Relaxed surfaces of MoCZr2N (P4/nmm)

Miller indices refer to the conventional cell with roughly a = 3.3 Å, c = 12.7 Å. A slab's termination, or an adsorbate's site, needn't be the most stable one. Unless it was free, the lattice is the bulk crystal's, which may come from another functional.

A (001) slab (2 C, 2 Mo, 2 N and 4 Zr atoms), relaxed in r2SCAN:
10
Lattice="3.2876 0 0 0 3.2876 0 0 0 25.0816" pbc="T T F"
N 2.466 2.466 7.508
Zr 0.822 0.822 7.638
C 0.822 0.822 9.77
Zr 2.466 2.466 9.864
Mo 0.822 0.822 11.911
Mo 2.466 2.466 13.17
Zr 0.822 0.822 15.218
C 2.466 2.466 15.311
Zr 2.466 2.466 17.443
N 0.822 0.822 17.574
